Relaxed surfaces of Li2TeCl6 (P-31m)

Miller indices refer to the conventional cell with roughly a = 6.5 Å, c = 6.4 Å. A slab's termination, or an adsorbate's site, needn't be the most stable one. Unless it was free, the lattice is the bulk crystal's, which may come from another functional.

A (0001) slab (18 Cl, 6 Li and 3 Te atoms), relaxed in r2SCAN+rVV10:
27
Lattice="6.3793 0 0 -3.1896 5.5246 0 0 0 28.8441" pbc="T T F"
Cl 4.263 0 7.115
Cl 1.058 1.833 7.115
Cl -2.131 3.692 7.115
Te 0 0 8.545
Li 3.19 1.842 8.534
Li 0 3.683 8.534
Cl 2.134 0 9.957
Cl -1.067 1.848 9.957
Cl 2.123 3.677 9.957
Cl 4.252 0 13.003
Cl 1.064 1.842 13.003
Cl -2.126 3.682 13.003
Te 0 0 14.422
Li 3.19 1.842 14.422
Li 0 3.683 14.422
Cl 2.127 0 15.841
Cl -1.064 1.842 15.841
Cl 2.126 3.682 15.841
Cl 4.246 0 18.887
Cl 1.067 1.848 18.887
Cl -2.123 3.677 18.887
Te 0 0 20.299
Li 3.19 1.842 20.31
Li 0 3.683 20.31
Cl 2.116 0 21.729
Cl -1.058 1.833 21.729
Cl 2.131 3.692 21.729

A (10-12) slab (30 Cl, 10 Li and 5 Te atoms), relaxed in r2SCAN+rVV10:
45
Lattice="6.3793 0 0 0 12.5134 0 0 0 28.8674" pbc="T T F"
Cl 4.431 11.468 7.226
Cl 1.156 9.724 7.914
Li 0.041 11.763 8.557
Cl 4.302 8.169 8.836
Te 3.224 10.487 9.214
Cl 2.028 0.179 9.542
Cl 1.07 6.464 9.694
Li 0.024 8.746 10.112
Cl 4.265 4.848 10.554
Cl 5.324 11.076 10.574
Li 3.201 7.185 10.923
Cl 2.123 9.442 11.317
Cl 1.059 3.21 11.416
Te 0.007 5.511 11.818
Cl 5.324 7.8 12.217
Cl 4.249 1.587 12.31
Li 3.193 3.887 12.675
Cl 2.136 6.176 13.063
Cl 1.063 12.475 13.188
Li 0.003 2.259 13.554
Cl 5.321 4.551 13.933
Cl 4.252 10.851 14.071
Te 3.19 0.636 14.434
Cl 2.127 2.934 14.796
Cl 1.058 9.233 14.934
Li 6.377 11.526 15.313
Cl 5.316 1.309 15.68
Cl 4.243 7.608 15.805
Li 3.187 9.897 16.193
Cl 2.13 12.197 16.557
Cl 1.055 5.985 16.651
Te 6.373 8.273 17.049
Cl 5.32 10.574 17.451
Cl 4.256 4.342 17.551
Li 3.178 6.6 17.944
Cl 1.055 2.709 18.294
Cl 2.115 8.936 18.313
Li 6.355 5.038 18.755
Cl 5.309 7.32 19.174
Cl 4.352 1.092 19.325
Te 3.155 3.298 19.653
Cl 2.078 5.616 20.032
Li 6.338 2.021 20.311
Cl 5.223 4.06 20.953
Cl 1.949 2.317 21.641

A (11-23) slab (42 Cl, 14 Li and 7 Te atoms), relaxed in r2SCAN+rVV10 with the first 27 atoms held:
63
Lattice="11.0493 0 0 5.5246 11.2278 0 0 0 27.8024" pbc="T T F"
Cl 3.682 3.591 12.136
Cl 7.367 3.591 12.136
Cl 11.049 3.59 12.137
Li 3.683 6.145 12.233
Li 7.366 6.145 12.233
Te 11.049 6.145 12.233
Cl 7.367 8.699 12.329
Cl 11.049 8.7 12.329
Cl 14.731 8.699 12.329
Cl 1.843 0.873 13.804
Cl 5.525 0.871 13.805
Cl 9.207 0.873 13.804
Li 1.842 3.427 13.901
Te 5.525 3.427 13.901
Li 9.208 3.427 13.901
Cl 5.525 5.982 13.997
Cl 9.207 5.981 13.998
Cl 12.892 5.981 13.998
Cl 5.525 9.381 15.474
Cl 9.207 9.382 15.473
Cl 12.892 9.382 15.473
Li 3.683 0.708 15.57
Li 7.366 0.708 15.57
Te 11.049 0.708 15.57
Cl 3.682 3.262 15.667
Cl 7.367 3.262 15.667
Cl 11.049 3.264 15.666
Cl 3.62 0.622 7.21
Cl 7.429 0.622 7.21
Cl 7.349 8.899 8.784
Cl 14.75 8.899 8.784
Cl 11.049 9.02 8.79
Te 5.525 0.519 8.867
Li 2.082 0.095 8.955
Li 8.967 0.095 8.955
Cl 5.525 2.894 9.115
Cl 11.049 0.357 10.133
Cl 5.525 6.414 10.431
Cl 9.206 6.279 10.473
Cl 12.893 6.279 10.473
Li 9.323 8.874 10.491
Li 12.775 8.874 10.491
Te 5.525 8.89 10.565
Cl 3.673 0.179 10.697
Cl 7.376 0.179 10.697
Cl 3.673 6.674 17.105
Cl 7.376 6.674 17.105
Te 11.049 9.191 17.237
Cl 1.843 0.575 17.33
Cl 9.206 0.575 17.33
Li 7.251 9.207 17.311
Li 14.848 9.207 17.311
Cl 5.525 0.44 17.371
Cl 11.049 6.496 17.669
Cl 5.525 3.96 18.688
Li 8.967 6.758 18.847
Li 13.132 6.758 18.847
Te 5.525 6.335 18.935
Cl 5.525 9.062 19.012
Cl 9.225 9.182 19.019
Cl 12.873 9.182 19.019
Cl 3.62 6.232 20.593
Cl 7.429 6.232 20.593
